Relaxed structures from a DFT study of Sn on Si's site at the 90° Shockley partial in Si (Fd-3m)

They can include metastable forms and reference structures, such as a clean host or a free molecule. Learned potentials proposed many of the starting structures, and made any amorphous part.

The defect in the dipole's cell (Si575Sn, charge -2), relaxed in r2SCAN:
576
Lattice="18.8602 -18.9094 0.0129 21.0645 18.9094 -0.0214 0 0 15.3992" pbc="T T T"
Si 19.639 -16.147 0.019
Si 21.827 -15.345 0.019
Si 15.065 -12.995 0.017
Si 21.733 -12.988 0.014
Si 17.285 -12.201 0.018
Si 23.918 -12.158 0.013
Si 10.542 -9.861 0.018
Si 17.25 -9.838 0.014
Si 23.888 -9.816 0.009
Si 19.474 -9.052 0.012
Si 19.501 -6.693 0.012
Si 26.111 -6.696 0.001
Si 8.259 -5.874 0.012
Si 15.056 -5.899 0.006
Si 21.727 -5.9 0.009
Si 28.326 -5.932 0.023
Si 28.364 -3.587 0.032
Si 15.159 -3.537 0.006
Si 21.828 -3.543 0.009
Si 3.677 -2.751 0.021
Si 17.425 -2.759 0.006
Si 24.061 -2.748 0.001
Si 17.739 -0.414 0.014
Si 1.079 0.399 0.031
Si 19.967 0.399 -0.003
Si 20.257 2.745 0.013
Si 34.04 2.706 0.032
Si 7.343 2.795 0.001
Si 13.754 2.887 0.017
Si 15.965 3.595 0.008
Si 22.493 3.551 0.018
Si 36.24 3.55 0.016
Si 29.361 5.834 0.021
Si 16.024 5.931 0.01
Si 22.624 5.907 0.005
Si 31.603 6.649 0.003
Si 18.235 6.705 0.004
Si 24.865 6.687 0.006
Si 11.641 9.06 -0.009
Si 18.252 9.052 0.006
Si 24.896 9.054 0.005
Si 13.848 9.821 0.025
Si 20.459 9.849 -0.001
Si 27.123 9.856 0.026
Si 20.421 12.205 -0.003
Si 27.101 12.225 0.008
Si 16.017 12.934 -0.009
Si 22.629 12.998 -0.004
Si 22.534 15.357 -0.006
Si 18.099 16.131 -0.008
Si 3.346 -0.393 0.082
Si 7.633 0.432 0.072
Si 29.33 3.433 0.082
Si 13.821 12.154 0.057
Si 30.583 -2.872 0.168
Si 13.356 0.604 0.263
Si 31.126 -0.636 0.687
Si 11.143 0.615 1.256
Si 33.335 -0.615 1.672
Si 11.718 -3.428 1.807
Si 10.584 2.866 1.759
Si 16.333 -16.146 1.95
Si 18.529 -15.342 1.949
Si 18.417 -12.987 1.94
Si 25.022 -12.956 1.923
Si 13.888 -12.255 1.939
Si 20.624 -12.195 1.937
Si 13.883 -9.863 1.931
Si 20.586 -9.84 1.934
Si 27.18 -9.817 1.907
Si 16.119 -9.063 1.94
Si 29.4 -9.097 1.927
Si 9.424 -9.037 1.944
Si 22.794 -9.038 1.935
Si 29.39 -6.777 1.934
Si 16.153 -6.69 1.942
Si 22.816 -6.688 1.933
Si 9.431 -6.635 1.932
Si 18.395 -5.908 1.937
Si 25.032 -5.905 1.926
Si 11.678 -5.825 1.871
Si 25.116 -3.552 1.927
Si 18.503 -3.548 1.94
Si 33.74 -2.906 1.933
Si 14.049 -2.706 1.91
Si 20.746 -2.749 1.93
Si 21.038 -0.401 1.913
Si 27.592 -0.424 1.883
Si 23.301 0.398 1.863
Si 37.708 0.402 1.918
Si 16.976 2.748 1.94
Si 23.621 2.743 1.919
Si 4.078 2.765 1.934
Si 32.727 3.386 1.934
Si 19.196 3.545 1.939
Si 25.91 3.498 1.913
Si 6.229 3.612 1.905
Si 12.72 3.724 1.921
Si 32.714 5.801 1.923
Si 19.307 5.898 1.931
Si 25.99 5.872 1.92
Si 12.74 6.032 1.931
Si 14.957 6.732 1.934
Si 21.529 6.701 1.93
Si 8.342 6.769 1.862
Si 28.264 9.035 1.939
Si 14.955 9.059 1.945
Si 21.559 9.06 1.928
Si 17.155 9.843 1.93
Si 23.782 9.852 1.927
Si 17.115 12.185 1.929
Si 23.755 12.217 1.925
Si 19.307 12.988 1.923
Si 25.976 13.022 1.932
Si 19.207 15.338 1.917
Si 21.393 16.145 1.918
Si 21.079 18.503 1.929
Si 31.587 -6.022 2.024
Si 4.832 -3.524 1.952
Si 27.334 -2.782 1.957
Si 7.058 -2.7 1.958
Si 14.538 -0.382 2.009
Si 4.479 0.419 2.001
Si 16.751 0.396 1.963
Si 28.246 6.637 1.959
Si 31.566 -3.7 2.097
Si 6.793 -0.334 2.108
Si 30.375 2.646 2.054
Si 29.79 0.339 2.326
Si 11.242 -0.344 3.463
Si 34.247 0.334 3.684
Si 9.473 3.684 3.694
Si 26.081 -9.066 3.839
Si 12.766 -9.031 3.847
Si 12.785 -6.635 3.825
Si 24.05 -2.753 3.847
Si 10.659 -2.648 3.754
Si 24.277 -0.401 3.822
Si 36.561 -0.418 3.788
Si 1.101 0.408 3.849
Si 26.492 0.377 3.775
Si 33.982 2.702 3.83
Si 13.694 2.777 3.828
Si 22.526 3.544 3.845
Si 36.207 3.531 3.837
Si 22.637 5.905 3.848
Si 9.451 6.009 3.764
Si 24.879 6.689 3.843
Si 24.913 9.064 3.846
Si 20.412 12.196 3.849
Si 27.146 12.258 3.848
Si 22.618 12.989 3.847
Si 22.516 15.345 3.842
Si 18.101 16.144 3.84
Si 19.653 -16.143 3.871
Si 21.837 -15.338 3.871
Si 15.056 -13.013 3.859
Si 21.731 -12.988 3.863
Si 17.279 -12.214 3.862
Si 23.923 -12.19 3.858
Si 10.541 -9.87 3.863
Si 17.249 -9.85 3.859
Si 23.881 -9.847 3.855
Si 19.473 -9.06 3.858
Si 19.503 -6.702 3.857
Si 26.078 -6.737 3.85
Si 28.295 -6.038 3.854
Si 15.041 -5.874 3.864
Si 21.725 -5.902 3.855
Si 8.32 -5.799 3.864
Si 28.312 -3.73 3.863
Si 34.811 -3.617 3.883
Si 15.119 -3.501 3.87
Si 21.825 -3.548 3.851
Si 8.312 -3.385 3.855
Si 3.651 -2.757 3.866
Si 17.405 -2.747 3.866
Si 3.334 -0.398 3.872
Si 17.726 -0.403 3.922
Si 13.439 0.419 3.9
Si 19.988 0.395 3.872
Si 20.282 2.743 3.855
Si 26.978 2.703 3.876
Si 7.299 2.897 3.857
Si 15.91 3.548 3.858
Si 29.352 5.827 3.915
Si 16.002 5.9 3.859
Si 31.6 6.638 3.855
Si 18.217 6.685 3.853
Si 11.646 6.769 3.852
Si 18.241 9.035 3.852
Si 11.636 9.09 3.859
Si 13.858 9.806 3.878
Si 20.447 9.84 3.852
Si 27.149 9.867 3.855
Si 13.839 12.127 3.911
Si 16.016 12.95 3.864
Si 30.449 -2.874 4.026
Si 29.311 3.428 3.983
Si 7.708 0.607 4.125
Si 29.889 -0.622 4.531
Si 9.913 0.607 5.123
Si 27.674 -0.61 5.521
Si 10.451 2.852 5.627
Si 11.709 -3.437 5.738
Si 33.402 -0.435 5.716
Si 37.693 0.394 5.707
Si 8.356 6.75 5.715
Si 21.099 18.511 5.745
Si 16.305 -16.154 5.783
Si 18.51 -15.354 5.791
Si 18.407 -12.996 5.79
Si 25.021 -12.941 5.796
Si 13.929 -12.209 5.784
Si 20.616 -12.205 5.789
Si 13.902 -9.835 5.771
Si 20.576 -9.85 5.786
Si 27.187 -9.826 5.76
Si 16.135 -9.052 5.782
Si 22.784 -9.056 5.78
Si 29.395 -9.066 5.794
Si 9.424 -9.043 5.789
Si 16.165 -6.687 5.778
Si 22.799 -6.709 5.781
Si 29.386 -6.744 5.801
Si 9.431 -6.644 5.785
Si 31.595 -6.012 5.841
Si 18.405 -5.909 5.781
Si 25.01 -5.938 5.775
Si 11.674 -5.832 5.762
Si 18.514 -3.554 5.779
Si 25.066 -3.601 5.777
Si 4.817 -3.541 5.779
Si 27.278 -2.893 5.767
Si 20.757 -2.751 5.778
Si 33.692 -2.799 5.785
Si 7.028 -2.703 5.771
Si 14.012 -2.7 5.818
Si 21.056 -0.405 5.79
Si 4.319 0.413 5.824
Si 16.591 0.403 5.843
Si 23.285 0.409 5.77
Si 16.965 2.742 5.782
Si 4.082 2.777 5.785
Si 23.6 2.755 5.779
Si 19.193 3.538 5.771
Si 25.867 3.534 5.779
Si 32.85 3.504 5.785
Si 6.239 3.634 5.802
Si 12.667 3.578 5.755
Si 12.708 5.924 5.763
Si 19.306 5.896 5.776
Si 25.975 5.898 5.78
Si 32.775 5.879 5.774
Si 14.923 6.688 5.785
Si 21.53 6.693 5.772
Si 28.226 6.672 5.81
Si 14.939 9.028 5.801
Si 21.559 9.052 5.773
Si 28.256 9.056 5.787
Si 17.146 9.812 5.778
Si 23.783 9.841 5.771
Si 17.118 12.154 5.775
Si 23.751 12.205 5.768
Si 19.303 12.987 5.773
Si 25.969 13.006 5.767
Si 19.21 15.344 5.768
Si 21.398 16.148 5.768
Si 31.569 -3.692 5.891
Si 6.529 -0.368 5.884
Si 14.273 -0.342 5.945
Si 30.623 2.677 5.871
Si 31.214 0.365 6.172
Si 9.818 -0.369 7.311
Si 26.753 0.334 7.536
Si 10.412 -2.677 7.596
Si 24.432 -0.409 7.637
Si 34.509 0.367 7.602
Si 9.47 3.677 7.588
Si 9.443 6 7.641
Si 19.639 -16.147 7.719
Si 21.827 -15.344 7.72
Si 15.065 -12.995 7.714
Si 21.733 -12.988 7.714
Si 17.285 -12.201 7.716
Si 23.919 -12.158 7.712
Si 10.542 -9.861 7.716
Si 17.25 -9.838 7.712
Si 23.888 -9.816 7.708
Si 12.774 -9.052 7.697
Si 19.474 -9.052 7.711
Si 26.097 -9.036 7.685
Si 12.805 -6.669 7.675
Si 19.501 -6.693 7.71
Si 26.111 -6.696 7.699
Si 8.259 -5.874 7.708
Si 15.056 -5.899 7.705
Si 21.726 -5.9 7.707
Si 28.326 -5.932 7.722
Si 28.366 -3.587 7.728
Si 34.799 -3.637 7.686
Si 8.188 -3.502 7.698
Si 15.159 -3.537 7.704
Si 21.828 -3.543 7.707
Si 3.677 -2.751 7.72
Si 17.425 -2.759 7.703
Si 24.06 -2.749 7.699
Si 17.738 -0.415 7.71
Si 36.718 -0.413 7.664
Si 1.079 0.399 7.731
Si 19.966 0.399 7.69
Si 20.257 2.745 7.699
Si 27.014 2.693 7.665
Si 34.034 2.707 7.701
Si 7.343 2.795 7.702
Si 13.754 2.887 7.716
Si 29.325 3.432 7.715
Si 15.965 3.595 7.706
Si 22.493 3.552 7.692
Si 36.235 3.55 7.697
Si 29.359 5.833 7.721
Si 16.024 5.931 7.71
Si 22.624 5.908 7.702
Si 31.602 6.648 7.697
Si 11.65 6.738 7.683
Si 18.235 6.705 7.703
Si 24.865 6.688 7.705
Si 11.641 9.061 7.691
Si 18.252 9.051 7.705
Si 24.896 9.055 7.702
Si 13.848 9.821 7.726
Si 20.459 9.849 7.699
Si 27.123 9.855 7.704
Si 20.421 12.205 7.697
Si 27.101 12.225 7.696
Si 16.015 12.938 7.69
Si 22.629 12.999 7.695
Si 22.534 15.357 7.694
Si 18.096 16.132 7.69
Si 30.588 -2.876 7.85
Si 3.346 -0.393 7.782
Si 7.633 0.432 7.772
Si 13.82 12.154 7.759
Si 13.356 0.604 7.962
Si 31.125 -0.638 8.348
Si 11.143 0.615 8.955
Si 33.327 -0.61 9.36
Si 11.719 -3.425 9.505
Si 10.586 2.867 9.459
Si 16.32 -16.146 9.642
Si 18.521 -15.344 9.645
Si 18.415 -12.988 9.639
Si 25.022 -12.955 9.623
Si 13.887 -12.254 9.637
Si 20.622 -12.196 9.637
Si 13.883 -9.861 9.629
Si 20.585 -9.841 9.633
Si 27.18 -9.817 9.607
Si 16.12 -9.063 9.639
Si 29.4 -9.095 9.626
Si 9.426 -9.031 9.641
Si 22.793 -9.039 9.634
Si 29.39 -6.775 9.633
Si 16.153 -6.689 9.64
Si 22.815 -6.689 9.632
Si 9.433 -6.631 9.629
Si 18.395 -5.909 9.636
Si 25.032 -5.906 9.625
Si 11.68 -5.821 9.569
Si 25.116 -3.554 9.625
Si 4.833 -3.526 9.649
Si 18.5 -3.548 9.638
Si 33.737 -2.9 9.63
Si 20.744 -2.751 9.628
Si 14.051 -2.704 9.608
Si 21.031 -0.402 9.608
Si 27.592 -0.426 9.581
Si 23.292 0.395 9.557
Si 37.702 0.402 9.616
Si 30.455 2.586 9.605
Si 16.979 2.748 9.637
Si 23.59 2.744 9.602
Si 4.076 2.765 9.635
Si 32.756 3.382 9.608
Si 19.201 3.544 9.632
Si 25.863 3.499 9.59
Si 6.228 3.612 9.606
Si 12.722 3.724 9.622
Si 32.713 5.802 9.618
Si 19.308 5.897 9.629
Si 25.986 5.876 9.622
Si 12.741 6.033 9.63
Si 14.958 6.732 9.635
Si 21.529 6.7 9.627
Si 28.235 6.676 9.638
Si 8.341 6.77 9.562
Si 14.955 9.061 9.646
Si 21.56 9.059 9.627
Si 28.256 9.061 9.623
Si 17.155 9.843 9.629
Si 23.783 9.852 9.625
Si 17.115 12.186 9.627
Si 23.756 12.217 9.624
Si 19.306 12.988 9.623
Si 25.978 13.018 9.626
Si 19.206 15.339 9.615
Si 21.391 16.145 9.617
Si 21.076 18.504 9.627
Si 31.585 -6.014 9.723
Si 27.336 -2.785 9.655
Si 7.058 -2.701 9.657
Si 14.539 -0.381 9.707
Si 4.479 0.418 9.702
Si 16.753 0.396 9.66
Si 31.562 -3.69 9.794
Si 6.793 -0.334 9.808
Si 29.805 0.319 10.001
Si 11.243 -0.343 11.163
Si 34.24 0.329 11.382
Si 9.474 3.685 11.394
Si 26.081 -9.065 11.539
Si 12.778 -9.014 11.547
Si 26.078 -6.736 11.55
Si 12.791 -6.623 11.524
Si 24.037 -2.771 11.546
Si 10.66 -2.647 11.453
Si 24.245 -0.426 11.519
Si 36.557 -0.418 11.486
Si 26.453 0.329 11.47
Si 1.099 0.407 11.547
Si 33.978 2.696 11.531
Si 13.698 2.777 11.528
Si 22.518 3.545 11.545
Si 36.202 3.528 11.537
Si 22.633 5.906 11.548
Si 9.452 6.009 11.464
Si 24.874 6.692 11.543
Si 24.912 9.067 11.545
Si 20.413 12.195 11.548
Si 27.145 12.262 11.547
Si 22.619 12.989 11.546
Si 22.516 15.345 11.541
Si 18.101 16.144 11.539
Si 19.646 -16.144 11.57
Si 21.832 -15.339 11.571
Si 15.052 -13.014 11.558
Si 21.729 -12.988 11.562
Si 17.276 -12.216 11.562
Si 23.922 -12.19 11.558
Si 17.247 -9.852 11.559
Si 10.557 -9.843 11.563
Si 23.88 -9.846 11.555
Si 19.471 -9.063 11.558
Si 19.499 -6.705 11.556
Si 28.295 -6.036 11.554
Si 15.046 -5.868 11.563
Si 21.721 -5.908 11.555
Si 8.32 -5.798 11.564
Si 28.313 -3.727 11.563
Si 21.815 -3.557 11.551
Si 34.81 -3.617 11.58
Si 15.122 -3.496 11.57
Si 8.312 -3.384 11.555
Si 3.652 -2.76 11.565
Si 17.408 -2.745 11.566
Si 3.332 -0.4 11.571
Si 17.726 -0.401 11.622
Si 13.441 0.42 11.599
Si 19.988 0.395 11.572
Si 26.804 2.648 11.569
Si 20.277 2.744 11.555
Si 7.299 2.896 11.557
Si 15.915 3.547 11.557
Si 16.003 5.899 11.559
Si 29.353 5.995 11.609
Si 18.218 6.684 11.552
Si 31.623 6.675 11.553
Si 11.646 6.77 11.552
Si 18.242 9.035 11.55
Si 11.636 9.091 11.559
Si 13.856 9.812 11.579
Si 20.449 9.839 11.552
Si 27.147 9.873 11.555
Si 13.835 12.135 11.611
Si 16.015 12.95 11.562
Si 30.448 -2.863 11.727
Sn 29.297 3.417 11.707
Si 7.708 0.606 11.824
Si 29.893 -0.607 12.233
Si 9.914 0.608 12.823
Si 27.673 -0.606 13.22
Si 10.452 2.852 13.326
Si 11.71 -3.434 13.439
Si 33.419 -0.449 13.423
Si 37.689 0.394 13.407
Si 8.356 6.751 13.414
Si 21.097 18.511 13.444
Si 16.296 -16.156 13.488
Si 18.504 -15.356 13.492
Si 18.405 -12.997 13.49
Si 25.021 -12.94 13.496
Si 13.93 -12.208 13.484
Si 20.614 -12.206 13.488
Si 20.575 -9.85 13.486
Si 13.904 -9.832 13.471
Si 27.188 -9.825 13.459
Si 16.136 -9.051 13.482
Si 22.783 -9.056 13.48
Si 29.395 -9.065 13.494
Si 9.425 -9.037 13.492
Si 16.165 -6.686 13.479
Si 22.799 -6.709 13.482
Si 29.386 -6.742 13.502
Si 9.432 -6.639 13.487
Si 31.593 -6.002 13.543
Si 18.405 -5.909 13.481
Si 25.011 -5.937 13.476
Si 11.676 -5.829 13.463
Si 18.512 -3.553 13.48
Si 25.067 -3.601 13.478
Si 4.817 -3.543 13.481
Si 27.28 -2.891 13.469
Si 20.756 -2.752 13.48
Si 33.7 -2.808 13.488
Si 7.028 -2.703 13.471
Si 14.014 -2.698 13.519
Si 21.051 -0.406 13.493
Si 4.319 0.412 13.522
Si 16.593 0.403 13.545
Si 23.28 0.406 13.473
Si 16.968 2.742 13.485
Si 4.08 2.777 13.483
Si 23.569 2.755 13.496
Si 19.198 3.538 13.477
Si 25.823 3.534 13.499
Si 32.889 3.507 13.512
Si 6.237 3.634 13.5
Si 12.669 3.578 13.454
Si 12.709 5.924 13.462
Si 19.306 5.896 13.477
Si 25.973 5.9 13.476
Si 32.774 5.883 13.478
Si 14.924 6.688 13.484
Si 21.53 6.692 13.474
Si 28.215 6.712 13.528
Si 14.939 9.029 13.5
Si 21.56 9.051 13.474
Si 28.248 9.084 13.503
Si 17.147 9.812 13.477
Si 23.784 9.841 13.473
Si 17.118 12.154 13.473
Si 23.751 12.205 13.469
Si 19.303 12.987 13.472
Si 25.97 13.003 13.471
Si 19.21 15.344 13.467
Si 21.398 16.148 13.468
Si 31.566 -3.678 13.598
Si 6.529 -0.369 13.584
Si 14.274 -0.34 13.646
Si 30.718 2.623 13.731
Si 31.236 0.321 13.906
Si 9.818 -0.369 15.01
Si 26.753 0.336 15.237
Si 10.412 -2.677 15.297
Si 24.433 -0.408 15.339
Si 34.513 0.366 15.311
Si 9.47 3.677 15.286
Si 9.443 6 15.34
Si 12.774 -9.051 15.398
Si 26.097 -9.036 15.385
Si 12.805 -6.669 15.376
Si 34.803 -3.642 15.389
Si 8.188 -3.502 15.399
Si 36.722 -0.414 15.368
Si 27.017 2.695 15.362
Si 11.65 6.738 15.382
